Relaxed structures: amorphous SiO2/HfO2 with an oxide layer of 50% Ba and 50% Ho

Each slab has the added oxide between SiO2 below and HfO2 above. Learned potentials melted, quenched and relaxed it. DFT then relaxed only its middle, for up to 12 steps.

A slab (Ba4Hf24Ho4O106Si24), relaxed in r2SCAN:
162
Lattice="10.5 0 0 0 10.5 0 0 0 30" pbc="T T F"
O 7.549 8.555 5.489
O 10.416 8.448 5.626
O 9.002 6.321 5.671
O 5.518 10.246 5.834
O 6.22 2.295 6.021
Si 8.935 7.883 6.031
O 3.552 1.296 6.131
O 8.865 1.651 6.214
O 2.268 9.375 6.243
O 2.024 6.709 6.283
O 0.997 1.225 6.359
O 0.493 4.634 6.429
Si 5.123 1.172 6.511
O 8.237 4.099 6.481
Si 1.264 8.144 6.53
Si 6.49 9.203 6.568
Si 7.66 2.62 6.733
Si 9.44 5.14 6.699
Si 2.34 0.419 6.765
Si 1.809 5.321 7.15
Si 10.136 1.412 7.184
O 5.609 8.139 7.424
O 3.163 4.462 7.452
O 8.773 8.165 7.639
O 7.305 10.165 7.617
O 9.89 0.076 8.063
O 5.156 1.197 8.149
O 0.75 8.021 8.079
O 10.246 2.674 8.213
O 9.471 5.821 8.177
O 7.465 2.416 8.337
Si 8.641 9.618 8.341
O 2.434 0.303 8.375
O 1.423 5.681 8.703
O 5.323 3.706 8.849
Si 4.047 4.688 8.844
O 4.529 6.225 8.855
Si 0.167 6.698 8.875
Si 5.025 7.752 8.9
Si 6.013 2.256 9.046
O 3.753 8.69 9.316
Si 2.83 9.976 9.69
Si 10.404 2.687 9.826
O 8.377 9.358 9.921
O 6.208 7.777 9.982
O 1.38 3.268 10.107
O 3.492 4.665 10.346
O 3.637 0.663 10.482
O 0.036 1.216 10.476
O 9.223 3.545 10.469
O 10.475 6.881 10.467
O 6.215 1.863 10.584
O 1.52 9.625 10.636
Si 7.209 8.702 10.901
Si 2.281 4.037 11.165
O 6.207 9.908 11.347
Si 0.74 0.256 11.559
Si 6.255 0.909 11.899
Si 3.431 1.394 11.887
Si 8.71 3.905 11.999
O 1.484 5.151 11.968
Si 0.198 6.198 11.958
O 3.1 2.975 12.104
O 7.668 7.862 12.147
O 7.163 3.954 12.212
O 9.398 5.335 12.35
O 2.022 0.781 12.48
Ba 5.656 5.889 12.523
O 10.053 0.122 12.676
O 4.82 1.157 12.706
O 7.544 1.013 12.868
O 9.517 2.772 12.916
O 0.51 7.213 13.14
Si 9.067 1.311 13.421
O 3.565 7.028 14.082
Ba 9.005 8.663 14.259
Hf 1.776 6.985 14.875
O 9.201 1.073 14.992
Ba 2.853 1.552 14.993
O 5.725 5.287 15.045
O 0.966 8.665 15.39
O 5.646 1.814 15.651
O 0.849 5.38 15.853
Ho 4.794 7.065 15.905
O 6.172 8.751 15.984
Hf 5.692 3.729 16.248
O 3.614 3.83 16.176
O 8.576 7.519 16.397
O 3.587 10.067 16.371
O 1.242 2.396 16.539
Hf 5.479 0.062 16.593
O 2.812 7.072 16.743
O 7.557 4.453 17.028
Ho 9.78 1.74 17.079
Ho 9.518 5.726 17.081
Hf 1.92 4.151 17.163
Ho 1.773 8.988 17.395
O 7.332 10.287 17.621
Hf 7.4 8.209 17.744
O 0.261 0.077 18.022
O 5.853 6.869 17.96
O 10.359 3.853 18.081
O 5.414 3.673 18.279
O 0.375 7.204 18.307
O 5.169 0.556 18.493
Hf 6.763 5.135 18.892
O 8.283 6.616 18.882
O 2.822 4.38 18.967
O 8.704 1.488 19.254
O 2.909 9.269 19.269
Hf 6.972 0.339 19.588
O 8.53 9.189 19.613
Ba 3.376 6.845 19.774
Hf 10.136 0.117 19.911
O 8.067 4.143 19.925
Hf 4.297 3.381 19.985
Hf 9.86 7.299 19.982
Hf 4.015 0.098 20.101
O 3.123 1.826 20.083
Hf 9.888 3.616 20.052
O 5.79 9.358 20.42
O 5.814 1.825 20.542
O 5.448 5.203 20.456
O 0.218 5.45 20.511
O 0.401 1.892 20.554
O 0.502 8.878 20.559
O 4.431 0.149 22.173
O 9.681 0.148 22.165
O 4.426 3.652 22.175
O 9.678 3.656 22.166
O 4.427 7.149 22.175
O 9.678 7.148 22.165
O 1.708 0.145 22.364
O 6.955 0.147 22.366
O 1.706 3.644 22.367
O 6.953 3.648 22.37
O 1.706 7.144 22.369
O 6.955 7.147 22.371
Hf 0.596 1.893 22.649
Hf 0.595 8.893 22.65
Hf 5.843 1.896 22.659
Hf 0.592 5.394 22.652
Hf 5.841 5.398 22.66
Hf 5.844 8.898 22.659
Hf 3.178 0.143 23.757
Hf 8.432 0.145 23.751
Hf 3.176 3.643 23.759
Hf 8.43 3.647 23.753
Hf 3.178 7.143 23.759
Hf 8.431 7.145 23.754
O 4.474 1.897 24.131
O 9.726 1.899 24.119
O 4.471 5.398 24.134
O 9.724 5.399 24.126
O 4.473 8.896 24.13
O 9.726 8.896 24.122
O 2.031 1.892 24.181
O 7.286 1.896 24.18
O 2.03 5.392 24.182
O 7.284 5.397 24.184
O 2.031 8.895 24.181
O 7.285 8.898 24.181

A slab (Ba4Hf24Ho4O106Si24), relaxed in r2SCAN:
162
Lattice="10.5 0 0 0 10.5 0 0 0 29" pbc="T T F"
O 5.884 4.93 5.004
O 6.747 2.186 5.09
O 7.482 9.965 5.156
O 4.007 6.961 5.289
O 6.456 7.503 5.302
O 4.28 2.982 5.453
O 2.08 8.963 5.497
O 2.395 1.121 5.572
O 1.597 6.34 5.626
Si 5.82 3.424 5.66
O 1.711 3.65 5.656
Si 5.43 6.338 5.732
Si 7.099 0.85 5.957
Si 2.645 7.499 5.978
O 8.898 7.745 6.015
Si 7.484 8.54 5.968
Si 2.865 2.581 6.093
O 9.919 5.189 6.076
Si 1.023 4.974 6.267
Si 1.762 10.338 6.327
O 0.201 0.15 6.656
O 5.765 0.5 6.856
Si 9.241 6.435 6.905
O 8.332 1.097 6.977
O 6.34 3.605 7.201
O 5.428 6.012 7.347
O 7.07 8.876 7.516
O 7.943 5.783 7.596
O 2.886 7.628 7.583
O 3.097 2.569 7.692
Si 9.657 0.679 7.787
O 2.472 10.2 7.771
O 1.308 4.886 7.869
Si 6.574 5.019 7.984
O 10.321 6.966 8.026
Si 6.027 9.979 8.107
Si 3.154 8.936 8.505
O 10.076 2.051 8.581
O 4.735 9.194 8.635
Si 0.465 5.761 8.952
O 9.131 10.405 9.112
Si 2.915 2.29 9.287
O 6.626 0.16 9.415
O 9.93 4.574 9.43
O 6.516 4.718 9.57
Si 0.076 3.093 9.694
O 1.686 3.217 9.79
O 7.809 2.362 9.904
O 2.436 8.824 9.937
O 2.595 0.867 9.991
O 4.336 2.654 9.957
Si 8.001 0.703 10.069
O 1.176 6.31 10.27
Si 7.142 3.639 10.638
Si 2.11 10.115 10.903
O 10.151 2.769 11.258
Si 4.738 2.118 11.469
O 0.654 10.292 11.496
O 8.271 0.391 11.599
O 5.147 0.558 11.586
O 8.177 4.515 11.553
O 6.02 3.141 11.705
Si 0.794 6.564 11.865
Si 9.555 3.98 12.248
O 10.249 7.722 12.177
O 2.99 9.803 12.263
O 0.179 5.116 12.393
O 3.579 2.533 12.481
Ba 3.967 5.261 12.548
O 2.109 6.984 12.666
O 5.276 8.522 12.748
Ba 7.84 8.562 12.66
Si 4.59 9.947 12.705
Ho 9.971 1.035 12.976
Hf 0.984 8.963 13.546
O 9.218 3.192 13.597
O 9.667 9.668 13.916
O 1.347 0.56 14.025
O 4.63 0.295 14.09
Ho 3.052 1.768 14.458
O 5.732 4.822 14.618
O 3.149 4.04 14.707
O 1.048 7.931 15.138
O 7.029 9.569 15.128
Ho 7.712 3.921 15.251
Si 4.566 4.053 15.525
O 4.977 2.469 15.652
Ba 5.658 7.493 15.727
Hf 6.031 0.544 15.884
O 7.88 1.929 15.912
O 9.071 5.339 15.973
Ho 0.65 6.098 16.191
O 4.581 9.941 16.669
Ba 9.174 9.363 16.802
O 4.429 4.891 16.876
O 1.677 4.719 17.61
O 10.014 7.072 17.643
O 1.953 0.097 17.689
O 7.129 4.033 17.662
O 7.267 7.232 17.749
O 6.919 0.531 17.751
O 2.064 7.446 17.805
Hf 8.319 2.178 17.951
O 4.568 7.457 17.955
Hf 3.279 9.181 18.079
O 9.843 1.026 18.163
Hf 8.596 5.659 18.203
O 9.619 3.735 18.286
Hf 3.33 5.835 18.289
O 4.923 2.234 19.227
Hf 0.857 0.37 19.314
O 10.138 9.192 19.334
Hf 5.961 3.891 19.434
Hf 0.782 4.102 19.377
Hf 0.617 7.525 19.415
Hf 6.116 7.557 19.384
Hf 5.935 0.487 19.51
O 4.714 9.454 19.456
O 4.796 5.492 19.586
O 10.016 5.772 19.727
O 7.45 2.238 19.836
O 1.59 2.278 19.801
O 2.101 5.707 19.926
O 7.324 5.719 19.86
O 2.129 9.151 19.88
O 7.195 9.201 19.909
O 0.904 0.477 21.536
O 6.155 0.474 21.538
O 0.9 3.964 21.546
O 6.151 3.964 21.54
O 0.902 7.463 21.535
O 6.153 7.465 21.533
O 3.428 0.467 21.727
O 8.679 0.471 21.734
O 3.425 3.963 21.74
O 8.676 3.968 21.743
O 3.424 7.461 21.724
O 8.676 7.469 21.731
Hf 2.309 2.214 22.026
Hf 7.56 2.218 22.028
Hf 2.308 5.712 22.025
Hf 7.561 5.717 22.022
Hf 2.313 9.215 22.013
Hf 7.563 9.219 22.021
Hf 4.894 0.464 23.117
Hf 10.148 0.468 23.12
Hf 4.896 3.962 23.122
Hf 10.144 3.967 23.129
Hf 4.893 7.462 23.112
Hf 10.145 7.467 23.118
O 0.936 2.214 23.499
O 6.184 2.216 23.497
O 0.935 5.719 23.497
O 3.746 5.717 23.548
O 6.184 5.716 23.489
O 0.936 9.219 23.48
O 3.746 9.212 23.538
O 6.184 9.215 23.485
O 8.997 9.218 23.549
O 3.745 2.21 23.552
O 8.997 2.217 23.556
O 8.995 5.722 23.55

A slab (Ba4Hf24Ho4O106Si24), relaxed in r2SCAN:
162
Lattice="10.5 0 0 0 10.5 0 0 0 29" pbc="T T F"
O 0.84 8.941 5.012
O 9.098 7.178 5.254
O 5.346 7.885 5.331
O 3.725 9.862 5.275
O 8.989 4.465 5.516
O 6.382 10.398 5.466
O 1.665 0.791 5.579
O 8.192 1.866 5.672
O 2.261 3.598 5.743
O 4.191 5.452 5.707
O 6.791 5.821 5.732
Si 2.143 9.735 5.716
Si 9.937 8.491 5.791
Si 5.168 9.394 5.899
O 8.937 9.77 5.88
Si 8.383 5.905 6.001
Si 5.375 6.476 6.13
Si 7.77 0.373 6.18
Si 1.586 2.216 6.341
Si 9.028 3.075 6.368
O 0.037 2.566 6.547
Si 2.922 4.879 6.535
O 1.899 6.135 6.774
O 2.336 8.826 7.077
O 10.449 7.977 7.245
O 5.347 9.317 7.527
O 8.534 5.994 7.626
Si 1.474 7.513 7.554
O 2.355 1.893 7.727
O 5.153 6.781 7.727
O 7.542 0.557 7.775
O 8.458 3.424 7.866
O 3.437 4.273 7.966
Si 5.214 8.133 8.642
Si 8.52 4.809 8.737
Si 2.932 2.97 8.781
O 1.371 7.235 9.147
O 6.716 7.827 9.297
Si 7.668 0.795 9.354
O 4.211 2.37 9.496
O 4.023 8.281 9.646
O 9.158 1.236 9.818
O 6.625 1.87 9.899
O 7.345 4.754 9.891
O 9.679 4.874 9.928
O 1.933 3.498 9.982
O 9.442 8.224 10.001
O 1.268 9.735 10.081
Si 0.584 8.299 10.207
O 7.406 9.992 10.248
Si 7.835 8.449 10.281
Si 5.29 2.251 10.701
Ba 3.039 5.947 11.022
Si 8.5 4.532 11.072
Ho 3.148 9.539 11.184
Si 9.462 1.633 11.351
O 4.641 0.928 11.533
O 0.55 1.794 11.456
Si 1.487 3.095 11.545
O 1.163 7.766 11.642
O 8.709 3.047 11.658
O 5.482 3.47 11.704
O 7.601 7.919 11.777
O 2.837 2.647 12.304
O 4.155 7.922 12.267
O 0.89 4.295 12.405
O 8.202 5.416 12.381
O 9.009 0.591 12.536
Si 3.726 1.397 12.873
Si 7.671 6.858 12.976
O 2.788 0.117 13.131
O 6.128 6.504 13.45
Si 4.948 7.713 13.643
Ba 0.272 8.953 13.677
Ho 6.169 3.619 13.842
O 4.636 2.039 14.011
Si 8.764 1.141 14.115
O 8.629 7.425 14.122
O 5.707 9.055 14.138
O 7.609 2.206 14.157
O 10.23 1.665 14.579
Ho 0.376 3.835 14.65
O 3.873 7.155 14.696
O 8.413 10.331 15.068
O 9.229 4.814 15.301
O 2.16 4.875 15.416
Hf 6.647 9.519 15.789
O 5.701 3.982 15.931
Hf 2.65 6.63 16.131
O 0.925 7.607 16.125
Ba 3.507 2.449 16.212
Ho 8.737 6.605 16.204
O 6.65 7.588 16.315
O 5.416 0.366 16.511
Ba 0.038 0.401 16.954
O 0.93 2.86 16.988
O 3.893 7.86 17.573
O 9.315 8.59 17.656
Hf 6.247 3.906 17.801
O 7.462 2.181 17.923
O 7.405 5.72 17.89
O 9.989 5.81 18.01
O 2.045 5.883 17.992
Hf 5.852 7.241 18.218
O 6.734 9.327 18.155
O 4.863 2.591 18.312
Hf 0.781 4.228 18.334
O 4.866 5.366 18.4
Hf 0.531 7.636 18.384
O 1.567 9.368 18.411
Hf 5.744 0.781 18.451
O 4.158 0.116 19.339
O 9.516 0.446 19.29
Hf 3.282 8.915 19.368
Hf 8.38 9.181 19.44
O 9.723 3.772 19.516
Hf 8.496 2.142 19.627
Hf 8.556 5.691 19.585
Hf 3.312 5.782 19.629
O 2.015 4.141 19.912
O 4.554 7.436 19.945
O 7.165 7.352 19.894
O 9.678 7.533 19.91
O 7.188 3.998 19.953
O 1.905 7.34 20.02
O 7.074 0.536 20.054
O 3.038 2.19 21.668
O 8.286 2.201 21.66
O 3.039 5.696 21.667
O 8.289 5.688 21.66
O 3.036 9.193 21.668
O 8.284 9.189 21.659
O 0.512 2.195 21.854
O 5.76 2.195 21.854
O 0.515 5.695 21.859
O 5.763 5.693 21.852
O 0.51 9.195 21.854
O 5.758 9.195 21.855
Hf 1.629 0.444 22.15
Hf 6.875 0.444 22.143
Hf 6.883 3.944 22.145
Hf 6.878 7.444 22.142
Hf 1.632 3.944 22.15
Hf 1.631 7.445 22.152
Hf 4.297 2.192 23.25
Hf 9.544 2.194 23.244
Hf 4.3 5.692 23.248
Hf 9.544 5.691 23.246
Hf 9.542 9.192 23.243
Hf 4.294 9.192 23.251
O 3.003 0.443 23.622
O 8.252 0.445 23.608
O 3.008 3.945 23.62
O 8.255 3.946 23.621
O 3.006 7.445 23.623
O 8.254 7.441 23.612
O 0.193 0.443 23.672
O 5.446 0.444 23.675
O 0.197 3.942 23.674
O 5.45 3.943 23.673
O 0.194 7.445 23.675
O 5.448 7.442 23.671

A slab (Ba4Hf24Ho4O106Si24), relaxed in r2SCAN:
162
Lattice="10.5 0 0 0 10.5 0 0 0 30" pbc="T T F"
O 9.739 0.756 5.487
O 1.187 9.284 5.617
O 9.006 8.667 5.815
O 8.738 3.546 5.914
O 8.251 6.157 5.899
Si 10.173 9.781 6.074
O 3.973 8.956 6.216
O 6.047 0.08 6.332
O 2.245 6.961 6.274
Si 9.345 2.083 6.398
O 5.645 2.652 6.424
O 3.972 4.904 6.423
O 6.487 8.022 6.486
Si 2.411 8.58 6.489
Si 8.047 7.609 6.612
Si 8.325 4.835 6.836
O 3.032 2.526 6.942
Si 5.438 9.182 6.892
Si 6.451 1.424 7.136
O 0.265 2.458 7.064
Si 4.377 3.445 7.055
Si 2.793 5.747 7.202
O 8.058 1.578 7.258
Si 1.647 2.975 7.697
O 1.712 4.614 7.674
O 6.914 4.845 7.683
O 10.213 9.863 7.695
O 9.506 5.06 7.949
O 2.159 9.079 8.025
O 8.411 7.379 8.221
O 3.34 6.514 8.515
O 5.422 9.258 8.535
O 4.755 3.789 8.616
O 0.404 7.352 8.618
Si 0.667 8.96 8.639
O 5.941 1.275 8.669
Si 9.608 6.411 8.847
O 1.731 2.239 9.126
Si 6.05 4.673 9.064
O 8.048 9.938 9.142
Si 6.561 10.192 9.293
O 5.479 6.004 9.809
O 9.674 3.072 10.042
Si 3.965 6.636 9.986
O 7.107 3.982 10.104
O 0.69 9.485 10.126
O 9.257 5.771 10.3
Si 0.678 2.608 10.422
O 3.86 8.152 10.52
Ho 4.587 1.752 10.582
Si 8.685 4.249 10.725
O 6.09 0 10.844
O 3.146 5.67 10.987
O 3.461 0.12 11.174
O 1.272 3.88 11.212
O 0.77 1.313 11.417
Si 0.63 10.19 11.535
Si 3.421 9.056 11.844
O 3.696 3.254 11.92
Si 2.624 4.454 11.885
O 9.758 9.768 12.245
O 8.577 4.147 12.281
Si 6.045 0.036 12.472
O 1.799 9.52 12.482
O 5.498 1.523 12.715
O 3.301 7.699 12.875
O 4.854 9.456 12.889
O 7.362 10.068 13.222
O 2.204 4.961 13.399
Si 8.939 10.041 13.607
Ba 6.58 4.2 13.656
Ba 2.966 1.278 13.763
O 9.384 0.993 14.142
O 6.659 7.024 14.146
Hf 4.807 7.691 14.202
Ba 0.99 7.404 14.297
O 4.381 5.709 14.621
O 9.245 8.871 14.661
Si 3.036 4.875 14.861
O 3.233 3.313 15.209
Si 8.99 1.918 15.44
O 7.503 2.519 15.376
O 10.197 2.964 15.599
O 3.299 8.13 15.62
O 5.774 9.237 15.673
Ho 7.657 7.859 15.82
O 2.038 5.396 16.058
Ho 1.433 3.222 16.636
O 9.036 6.371 16.643
O 8.952 0.868 16.724
O 2.318 1.242 16.845
Hf 4.523 8.507 17.038
O 5.993 7.036 17.142
Ba 6.211 1.264 17.214
O 7.59 9.534 18.322
O 0.521 4.357 18.378
Hf 9.153 5.655 18.393
O 3.894 9.888 18.42
O 7.331 4.469 18.463
O 3.897 7.26 18.513
O 0.592 9.621 18.465
Hf 9.263 0.246 18.559
Hf 2.109 0.535 18.625
O 4.112 4.67 18.583
Ho 2.181 5.939 18.766
Hf 5.791 5.966 18.833
O 0.293 1.637 18.972
O 0.11 6.889 19.124
O 7.828 6.848 19.336
O 8.198 1.659 19.433
O 5.594 2.297 19.576
O 2.552 2.197 19.706
Hf 0.592 3.28 20.093
Hf 7.346 3.271 20.097
Hf 4.092 3.407 20.121
Hf 7.292 8.645 20.109
Hf 0.619 8.492 20.167
Hf 3.969 8.613 20.156
O 5.615 7.379 20.269
O 2.299 7.404 20.404
O 9.272 4.269 20.477
O 9.236 9.554 20.506
O 2.157 4.574 20.583
O 5.693 9.834 20.638
O 2.22 9.931 20.573
O 5.765 4.663 20.661
O 3.99 8.643 22.249
O 0.456 3.39 22.254
O 3.98 3.391 22.256
O 7.468 3.389 22.259
O 0.47 8.641 22.252
O 7.48 8.64 22.254
O 0.471 0.669 22.445
O 3.976 0.67 22.443
O 7.474 0.67 22.452
O 0.473 5.916 22.452
O 3.978 5.918 22.453
O 7.474 5.919 22.458
Hf 2.223 4.81 22.736
Hf 5.726 4.805 22.745
Hf 9.22 4.804 22.743
Hf 2.224 10.06 22.729
Hf 5.726 10.056 22.733
Hf 9.222 10.055 22.735
Hf 0.467 2.142 23.837
Hf 3.972 2.141 23.838
Hf 7.47 2.142 23.845
Hf 0.476 7.394 23.838
Hf 3.981 7.396 23.837
Hf 7.479 7.396 23.844
O 2.215 3.44 24.204
O 5.72 3.438 24.222
O 9.214 3.439 24.22
O 2.231 8.694 24.201
O 5.731 8.692 24.212
O 9.227 8.691 24.215
O 2.221 1.001 24.255
O 5.718 0.995 24.26
O 9.223 0.996 24.262
O 5.725 6.25 24.269
O 9.229 6.248 24.266
O 2.227 6.254 24.261

A slab (Ba4Hf24Ho4O106Si24), relaxed in r2SCAN:
162
Lattice="10.5 0 0 0 10.5 0 0 0 29" pbc="T T F"
O 8.508 2.124 5.125
O 8 7.351 5.136
O 0.157 7.94 5.093
O 2.84 7.321 5.175
O 0.565 1.267 5.28
O 5.411 6.386 5.34
O 2.162 9.77 5.29
O 5.884 2.443 5.365
O 3.276 1.653 5.496
O 7.429 4.682 5.494
O 9.048 9.944 5.491
Si 1.643 8.293 5.672
Si 9.2 8.319 5.742
Si 9.534 1 5.758
Si 7.337 3.072 5.799
Si 6.974 6.236 5.812
Si 1.981 0.748 5.905
Si 3.934 6.487 6.035
Si 4.66 1.943 6.315
O 3.195 5.057 6.26
O 4.979 0.571 7.13
O 9.196 7.953 7.345
O 1.437 8.235 7.269
O 9.583 1.3 7.362
O 7.467 2.858 7.407
O 4.41 3.12 7.404
O 7.012 6.582 7.413
Si 3.121 4.091 7.548
O 4.149 7.168 7.476
O 1.915 0.639 7.55
O 1.792 3.168 7.68
O 7.395 0.229 7.977
Si 8.22 1.629 8.165
Si 5.835 0.018 8.383
Si 8.152 7.243 8.373
O 5.559 8.963 8.432
Si 1.863 1.843 8.642
Si 4.333 8.045 8.777
O 3.426 4.906 8.85
Si 1.587 8.281 8.889
O 3.051 9.007 9.138
O 9.295 6.407 9.199
O 3.309 1.925 9.401
O 1.796 6.801 9.561
O 7.246 7.787 9.575
O 8.206 2.035 9.739
O 5.466 0.574 9.84
O 0.496 9.058 9.794
O 5.772 3.138 9.912
O 0.891 1.795 9.951
Si 3.112 5.942 9.994
O 4.353 7.036 10.071
Si 4.682 1.985 10.244
O 7.88 4.6 10.169
Si 7.275 3.169 10.581
Si 8.991 5.656 10.597
Si 7.507 8.035 11.142
O 8.675 9.162 11.098
O 10.364 5.11 11.22
O 3.038 4.983 11.261
Si 10.29 9.213 11.281
Si 0.761 1.585 11.599
O 10.342 0.268 11.749
O 8.287 6.688 11.712
O 4.476 1.85 11.787
O 6.314 8.566 12.009
O 7.322 2.942 12.147
Ba 3.913 9.319 12.115
O 10.377 2.767 12.283
O 0.311 8.264 12.444
O 2.017 1.266 12.566
Ba 7.433 0.509 12.699
Si 0.022 4.345 12.662
Si 2.959 5.164 12.863
O 3.158 6.748 13.108
O 1.524 4.514 13.261
Ho 3.679 2.161 13.697
O 9.481 4.997 13.677
O 4.047 4.381 13.766
O 5.087 0.475 13.87
Ho 9.397 7.288 14.034
O 8.914 9.486 14.442
Ba 7.341 4.206 14.833
Ba 1.144 9.987 14.814
Hf 4.084 6.839 14.909
O 3.859 8.803 14.852
O 5.906 6.366 15.359
O 0.467 7.54 15.365
O 3.276 1.124 15.687
Hf 4.97 10.316 15.722
O 6.843 1.284 15.796
O 6.587 9.138 15.959
O 8.603 6.516 16.126
Hf 8.264 10.319 16.107
O 9.995 0.874 16.312
O 3.006 6.201 16.347
Hf 10.243 7.2 17.148
Ho 6.726 7.341 17.126
O 8.298 3.208 17.263
O 4.924 3.393 17.485
O 4.56 8.571 17.54
O 8.774 8.744 17.5
Ho 3.199 1.977 17.705
O 1.215 2.934 17.657
O 1.506 8.341 17.726
O 5.193 0.661 17.835
Hf 6.629 2.256 17.817
Hf 9.864 2.097 17.956
Hf 3.237 7.059 18.09
O 0.419 5.698 18.201
O 7.985 0.766 18.275
O 5.276 6.164 18.406
O 2.908 0.276 18.994
O 10.352 0.365 19.069
Hf 1.285 4.267 19.243
Hf 4.729 9.69 19.187
Hf 4.777 4.437 19.275
O 2.959 5.542 19.323
Hf 1.348 9.56 19.319
Hf 8.583 9.648 19.333
O 6.651 8.837 19.506
O 3.137 3.111 19.672
O 6.366 3.072 19.659
O 10.184 3.105 19.743
O 3.172 8.364 19.787
O 10.115 8.351 19.76
O 1.362 4.333 21.392
O 4.859 4.339 21.39
O 8.36 4.333 21.387
O 1.363 9.581 21.391
O 4.86 9.588 21.388
O 8.357 9.584 21.389
O 1.359 1.804 21.584
O 4.859 1.811 21.582
O 8.361 1.807 21.584
O 1.359 7.054 21.585
O 4.859 7.061 21.589
O 8.36 7.056 21.579
Hf 3.109 2.924 21.873
Hf 6.61 2.925 21.871
Hf 10.111 2.921 21.873
Hf 3.108 8.173 21.875
Hf 6.61 8.175 21.871
Hf 10.11 8.17 21.871
Hf 1.359 0.334 22.976
Hf 4.859 0.338 22.972
Hf 8.358 0.336 22.974
Hf 1.359 5.584 22.977
Hf 4.859 5.588 22.977
Hf 8.359 5.587 22.971
O 3.111 4.292 23.348
O 6.61 4.293 23.345
O 10.109 4.291 23.345
O 3.111 9.542 23.349
O 6.61 9.543 23.346
O 10.108 9.54 23.342
O 3.109 1.484 23.399
O 6.608 1.485 23.397
O 10.109 1.482 23.403
O 3.107 6.734 23.404
O 6.612 6.735 23.398
O 10.107 6.733 23.4

A slab (Ba4Hf24Ho4O106Si24), relaxed in r2SCAN:
162
Lattice="10.5 0 0 0 10.5 0 0 0 30" pbc="T T F"
O 2.934 7.616 5.329
O 2.021 5.082 5.482
O 2.283 10.496 5.697
O 10.009 3.853 5.848
O 4.697 5.555 5.887
Si 3.159 6.142 6.013
O 1.854 2.555 6.102
O 7.084 4.106 6.103
Si 2.674 8.983 6.211
Si 1.091 3.98 6.281
O 6.705 0.15 6.461
Si 2.622 1.268 6.681
O 4.266 1.364 6.668
Si 8.585 3.684 6.694
O 9.384 10.019 6.657
Si 6.032 5.204 6.777
O 4.204 9.258 6.788
O 8.49 2.088 7.038
O 6.965 6.523 7.03
O 1.292 8.655 7.042
Si 5.177 0.056 7.067
Si 8.154 0.487 7.189
O 9.471 7.399 7.261
Si 10.236 8.835 7.453
O 2.877 6.383 7.6
O 1.141 4.42 7.847
O 8.774 4.814 7.874
Si 8.352 6.4 7.893
O 2.164 1.002 8.24
O 5.543 4.683 8.251
O 5.476 10.496 8.63
Si 2.068 5.465 8.663
O 8.065 0.122 8.767
O 10.206 9.215 9.034
O 4.188 2.654 9.184
O 7.823 6.638 9.35
Si 2.931 1.71 9.528
Si 4.65 4.187 9.484
O 3.219 4.92 9.633
O 0.997 6.21 9.65
Si 6.737 10.221 9.671
O 10.02 1.321 10.289
O 3.534 0.499 10.389
O 1.835 2.524 10.419
O 7.087 8.768 10.416
Si 10.273 10.128 10.401
O 10.185 4.112 10.63
O 6.504 0.83 10.801
O 5.534 4.444 10.794
Si 7.881 7.324 10.777
Si 0.305 2.636 10.93
Si 0.095 5.719 10.924
O 1.254 9.975 11.063
O 9.448 6.886 11.179
O 9.307 9.724 11.614
Si 2.738 10.301 11.571
O 4.534 6.568 11.774
O 7.077 6.431 11.88
O 3.415 8.905 11.894
Si 5.726 5.48 12.033
Si 6.115 1.732 12.149
O 7.321 2.804 12.139
O 4.6 2.245 12.246
O 0.89 5.619 12.308
Ho 8.571 1.098 12.505
O 0.14 2.297 12.54
Si 3.986 7.696 12.761
O 2.69 0.72 12.917
O 6.559 0.667 13.304
Si 3.532 2.037 13.471
O 5.691 4.827 13.494
O 2.833 3.517 13.696
O 2.802 7.049 13.687
O 5.001 8.203 13.924
Hf 1.631 5.245 14.097
Si 0.061 2.286 14.261
Ba 0.786 9.109 14.268
O 8.996 1.924 14.471
O 0.292 3.813 14.725
Ba 8.258 4.772 14.69
O 0.983 1.158 14.881
O 4.272 1.828 14.886
O 0.388 6.423 15.142
Ho 4.54 4.043 15.324
Hf 4.158 7.268 15.511
O 2.948 5.502 15.776
Ba 6.232 10.459 15.777
O 5.666 5.884 15.959
O 2.606 8.31 16.222
O 0.122 8.696 16.773
Hf 1.134 7.069 16.902
O 5.153 8.311 16.864
O 7.804 8.484 16.871
Ba 2.03 1.499 17.186
O 8.043 5.357 17.32
O 4.378 3.472 17.436
Hf 6.706 6.954 17.396
O 4.453 0.532 17.757
O 7.095 1.902 18.145
Ho 9.305 8.775 18.445
O 10.41 6.643 18.535
O 2.51 6.779 18.515
O 10.048 0.415 18.608
O 1.985 3.784 18.63
Ho 3.844 8.989 18.613
Hf 5.23 2.05 18.71
Hf 3.676 4.944 18.81
O 5.188 6.508 18.856
O 9.757 3.454 18.964
O 2.113 10.173 18.986
Hf 8.953 5.303 19.122
Hf 8.74 1.644 19.298
O 7.764 7.162 19.268
O 5.095 3.871 19.837
O 5.731 9.198 19.846
Hf 1.405 6.978 20.313
O 0.276 8.626 20.27
O 7.943 0.154 20.374
Hf 1.018 3.52 20.352
Hf 0.923 0.084 20.466
Hf 6.1 7.33 20.484
O 4.953 1.377 20.622
O 2.693 5.164 20.618
O 2.19 1.824 20.703
O 3.225 8.173 20.725
O 7.821 4.699 20.76
O 10.457 5.333 20.794
O 10.111 1.844 20.905
Hf 6.164 0.013 21.468
Hf 6.098 3.862 21.607
O 5.224 5.831 21.683
O 7.129 2.184 21.913
O 7.632 7.081 21.952
O 5.61 8.47 22.232
O 2.083 10.279 22.23
O 1.718 3.635 22.355
O 1.937 6.894 22.37
O 10.094 10.254 22.354
Hf 3.294 1.642 22.492
Hf 8.9 1.5 22.644
O 4.342 3.461 22.645
Hf 8.933 5.322 22.61
O 9.979 7.112 22.608
Hf 3.237 5.255 22.67
Hf 3.525 8.679 22.679
O 9.588 3.418 22.849
O 4.521 0.103 22.917
Hf 8.596 8.622 23.015
O 7.593 10.415 23.013
O 7.024 4.835 23.39
Hf 6.15 6.699 23.468
O 4.155 6.846 23.73
Hf 0.901 10.352 23.943
Hf 0.725 3.467 24.049
Hf 0.84 7.005 24.069
O 2.113 1.684 24.155
O 10.109 1.502 24.337
O 2.194 8.73 24.309
O 2.106 5.11 24.378
O 10.13 5.293 24.39
O 7.426 7.825 24.42
O 10.167 8.762 24.494
